Relaxed structures: Pnma Pt3Ge2(100) on R-3m BaNiF6(10-10)

1 cell of Pt3Ge2(100) on 1 of BaNiF6(10-10), with [001] along [0001]; the film is strained by +0.5% and −4.2% in the plane and +3.0% along its normal. The learned potential PET-MAD placed the film on the substrate, for up to three pairs of terminations. DFT then relaxed up to 6 Å on each side of the interface, with the rest of the substrate held and the rest of the film rigid, and the same atoms of each slab alone.

The interface (9 Ba, 54 F, 16 Ge, 9 Ni and 24 Pt atoms), relaxed in r2SCAN+rVV10:
112
Lattice="6.913 0 0 0 7.2476 0 0 0 46.08" pbc="T T F"
F 4.551 0.002 6.883
F 6.704 1.224 7.572
F 6.718 6.045 7.567
Ni 5.646 0.003 8.269
Ba 2.163 0.003 8.454
F 4.587 1.271 8.988
F 0.101 3.626 9.021
F 4.596 5.967 8.978
F 2.233 2.408 9.634
F 2.23 4.847 9.635
F 6.691 0.001 9.74
Ni 1.189 3.625 10.404
Ba 4.68 3.625 10.451
F 0.163 2.381 11.152
F 0.164 4.865 11.157
F 2.381 7.245 11.151
F 4.504 1.238 11.845
F 2.292 3.623 11.818
F 4.507 6.014 11.843
Ni 3.453 0 12.573
Ba 6.901 0.001 12.557
F 4.701 3.624 13.234
F 2.397 1.238 13.287
F 2.397 6.009 13.287
F 6.82 2.386 13.949
F 6.82 4.862 13.949
F 4.516 0 14.002
Ba 2.304 3.624 14.664
Ni 5.761 3.624 14.664
F 0.093 0 15.326
F 4.701 2.386 15.379
F 4.701 4.862 15.379
F 2.212 1.238 16.041
F 2.212 6.009 16.041
F 6.82 3.624 16.094
Ni 1.152 0 16.756
Ba 4.609 0 16.756
F 2.397 3.624 17.419
F 0.093 1.238 17.471
F 0.093 6.009 17.471
F 4.516 2.386 18.134
F 4.516 4.862 18.134
F 2.212 0 18.186
Ba 0 3.624 18.848
Ni 3.456 3.624 18.848
F 4.701 0 19.511
F 2.397 2.386 19.563
F 2.397 4.862 19.563
F 6.82 1.238 20.226
F 6.82 6.009 20.226
F 4.516 3.624 20.278
Ba 2.326 0 20.934
Ni 5.768 0 20.934
F 4.722 1.231 21.694
F 0.062 3.611 21.731
F 4.718 6.02 21.698
F 6.879 0 22.345
F 2.187 2.361 22.397
F 2.178 4.863 22.391
Ba 4.565 3.633 23.015
Ni 1.151 3.612 23.145
F 0.079 2.391 23.925
F 0.08 4.832 23.92
F 2.41 7.228 23.862
F 2.238 3.62 24.542
F 4.522 1.368 24.625
F 4.605 5.785 24.69
Ba 6.79 7.229 24.845
Ni 3.473 0.001 25.275
F 2.013 1.313 26.214
F 2.18 6.019 26.165
F 4.447 0.053 26.793
Ge 2.294 1.778 27.951
Ge 2.333 5.592 27.965
Pt 3.755 3.673 28.311
Pt 0.814 3.699 28.361
Ge 5.744 5.173 28.643
Ge 5.752 2.198 28.65
Pt 1.866 0.062 29.497
Pt 5.848 0.06 29.864
Pt 4.043 2.223 30.628
Pt 4.044 5.143 30.621
Pt 0.605 2.267 30.703
Pt 0.603 5.103 30.711
Ge 4.01 0.058 31.721
Ge 2.34 3.685 31.833
Ge 5.764 3.684 31.848
Ge 0.625 0.061 31.869
Pt 2.373 1.479 32.989
Pt 5.724 1.457 32.959
Pt 2.375 5.891 32.99
Pt 5.722 5.911 32.961
Pt 5.972 3.684 34.529
Pt 2.082 3.684 34.576
Ge 4.034 2.071 34.907
Ge 4.034 5.298 34.912
Ge 0.578 1.683 35.029
Ge 0.578 5.681 35.047
Pt 2.498 0.061 35.424
Pt 5.563 0.062 35.383
Pt 5.7 2.322 36.921
Pt 5.703 5.045 36.919
Pt 2.385 2.314 36.964
Pt 2.39 5.053 36.963
Ge 5.741 0.059 38.027
Ge 2.333 0.061 38.119
Ge 0.582 3.681 38.216
Ge 4.05 3.682 38.4
Pt 0.55 5.922 39.049
Pt 0.548 1.442 39.057
Pt 4.079 1.427 39.167
Pt 4.075 5.937 39.16

The strained slab of Pnma Pt3Ge2(100) alone (16 Ge and 24 Pt atoms), relaxed in r2SCAN+rVV10:
40
Lattice="6.913 0 0 0 7.2476 0 0 0 24" pbc="T T F"
Pt 0.321 3.685 6.634
Pt 4.381 3.679 6.647
Ge 5.799 1.592 6.887
Ge 2.333 2.132 6.878
Ge 2.338 5.232 6.882
Ge 5.792 5.773 6.885
Pt 0.902 0.056 7.206
Pt 3.794 0.061 7.243
Pt 0.592 2.241 8.953
Pt 4.01 2.272 8.968
Pt 0.587 5.12 8.956
Pt 4.017 5.095 8.964
Ge 0.597 0.058 9.988
Ge 4.027 0.059 9.96
Ge 2.28 3.685 10.197
Ge 5.787 3.682 10.155
Pt 2.328 1.441 11.246
Pt 5.749 1.434 11.214
Pt 2.328 5.926 11.248
Pt 5.75 5.934 11.217
Pt 2.091 3.683 12.826
Pt 5.98 3.683 12.78
Ge 4.042 2.07 13.158
Ge 4.042 5.297 13.162
Ge 0.586 1.683 13.28
Ge 0.587 5.68 13.298
Pt 5.571 0.061 13.634
Pt 2.506 0.06 13.675
Pt 2.394 2.313 15.215
Pt 5.708 2.321 15.172
Pt 5.711 5.044 15.17
Pt 2.399 5.052 15.214
Ge 5.75 0.058 16.278
Ge 2.341 0.06 16.37
Ge 0.591 3.68 16.467
Ge 4.059 3.681 16.651
Pt 0.556 1.441 17.308
Pt 0.559 5.921 17.299
Pt 4.087 1.427 17.418
Pt 4.084 5.936 17.411

The interface (9 Ba, 54 F, 16 Ge, 9 Ni and 24 Pt atoms), relaxed in r2SCAN+rVV10:
112
Lattice="6.913 0 0 0 7.2476 0 0 0 46.08" pbc="T T F"
F 4.551 0.002 7.07
F 6.704 1.224 7.76
F 6.718 6.045 7.755
Ni 5.646 0.003 8.456
Ba 2.163 0.003 8.642
F 4.587 1.271 9.176
F 0.101 3.626 9.209
F 4.596 5.967 9.165
F 2.233 2.408 9.821
F 2.23 4.847 9.823
F 6.691 0.001 9.928
Ni 1.189 3.625 10.592
Ba 4.68 3.625 10.639
F 0.163 2.381 11.339
F 0.164 4.865 11.345
F 2.381 7.245 11.338
F 4.504 1.238 12.032
F 2.292 3.623 12.005
F 4.507 6.014 12.031
Ba 6.901 0.001 12.744
Ni 3.453 0 12.76
F 4.701 3.624 13.422
F 2.397 1.238 13.474
F 2.397 6.009 13.474
F 6.82 2.386 14.137
F 6.82 4.862 14.137
F 4.516 0 14.189
Ba 2.304 3.624 14.852
Ni 5.761 3.624 14.852
F 0.093 0 15.514
F 4.701 2.386 15.566
F 4.701 4.862 15.566
F 2.212 1.238 16.229
F 2.212 6.009 16.229
F 6.82 3.624 16.281
Ni 1.152 0 16.944
Ba 4.609 0 16.944
F 2.397 3.624 17.606
F 0.093 1.238 17.659
F 0.093 6.009 17.659
F 4.516 2.386 18.321
F 4.516 4.862 18.321
F 2.212 0 18.374
Ba 0 3.624 19.036
Ni 3.456 3.624 19.036
F 4.701 0 19.698
F 2.397 2.386 19.751
F 2.397 4.862 19.751
F 6.82 1.238 20.413
F 6.82 6.009 20.413
F 4.516 3.624 20.466
Ni 5.766 0.004 21.124
Ba 2.325 7.238 21.116
F 4.709 1.239 21.857
F 0.054 3.527 21.934
F 4.722 6.019 21.89
F 6.872 0.022 22.539
F 2.175 4.799 22.505
F 2.176 2.31 22.681
Ba 4.563 3.608 23.2
Ni 1.145 3.609 23.344
F 0.071 4.868 24.044
F 2.483 7.085 23.956
F 0.078 2.437 24.2
F 4.645 1.25 24.695
F 2.233 3.708 24.734
F 4.632 5.86 24.911
Ba 0.065 7.238 25.057
Ni 3.526 7.211 25.429
F 2.399 1.292 26.057
F 2.331 6.005 26.305
F 4.584 0.126 26.939
Pt 1.942 4.634 28.011
Pt 1.856 1.762 28.091
Pt 5.708 1.886 28.221
Pt 5.655 4.639 28.291
Ge 3.735 3.24 29.01
Ge 2.097 6.824 29.075
Ge 5.594 6.895 29.192
Ge 0.443 3.263 29.358
Pt 3.8 1.05 30.32
Pt 3.815 5.504 30.321
Pt 0.494 0.986 30.447
Pt 0.421 5.518 30.456
Pt 3.575 3.271 31.86
Pt 0.575 3.252 31.954
Ge 5.523 1.647 32.244
Ge 5.529 4.851 32.301
Ge 2.102 5.276 32.433
Ge 2.111 1.257 32.468
Pt 4.058 6.882 32.74
Pt 0.097 6.889 32.792
Pt 3.853 1.859 34.329
Pt 3.853 4.661 34.332
Pt 0.345 1.859 34.359
Pt 0.349 4.663 34.358
Ge 3.846 6.883 35.404
Ge 0.356 6.885 35.467
Ge 2.11 3.259 35.572
Ge 5.542 3.259 35.625
Pt 2.13 1.064 36.64
Pt 2.124 5.452 36.644
Pt 5.536 1.067 36.668
Pt 5.539 5.451 36.666
Pt 2.397 3.258 38.356
Pt 5.25 3.256 38.383
Ge 0.375 1.704 38.557
Ge 0.37 4.81 38.562
Ge 3.819 1.163 38.742
Ge 3.824 5.353 38.739
Pt 1.792 6.879 38.989
Pt 5.86 6.882 39

The strained slab of Pnma Pt3Ge2(100) alone (16 Ge and 24 Pt atoms), relaxed in r2SCAN+rVV10:
40
Lattice="6.913 0 0 0 7.2476 0 0 0 24" pbc="T T F"
Pt 2.106 1.877 6.645
Pt 2.102 4.609 6.644
Pt 5.592 1.878 6.708
Pt 5.596 4.609 6.708
Ge 2.113 6.867 7.369
Ge 5.586 6.867 7.514
Ge 0.42 3.241 7.726
Ge 3.824 3.246 7.68
Pt 0.424 0.977 8.836
Pt 3.82 0.976 8.808
Pt 0.425 5.508 8.837
Pt 3.82 5.512 8.807
Pt 3.631 3.245 10.319
Pt 0.608 3.242 10.364
Ge 5.572 1.623 10.683
Ge 5.573 4.863 10.685
Ge 2.12 1.233 10.837
Ge 2.119 5.254 10.837
Pt 0.151 6.868 11.226
Pt 4.083 6.867 11.197
Pt 0.368 1.842 12.783
Pt 3.877 1.842 12.753
Pt 0.372 4.646 12.781
Pt 3.877 4.644 12.755
Ge 3.869 6.866 13.828
Ge 0.38 6.868 13.89
Ge 2.134 3.242 13.995
Ge 5.566 3.242 14.049
Pt 2.154 1.047 15.063
Pt 5.56 1.05 15.092
Pt 2.148 5.436 15.068
Pt 5.563 5.434 15.09
Pt 2.421 3.241 16.78
Pt 5.274 3.239 16.806
Ge 0.398 1.687 16.981
Ge 0.394 4.793 16.986
Ge 3.843 1.146 17.165
Ge 3.848 5.336 17.163
Pt 1.816 6.862 17.412
Pt 5.884 6.865 17.424
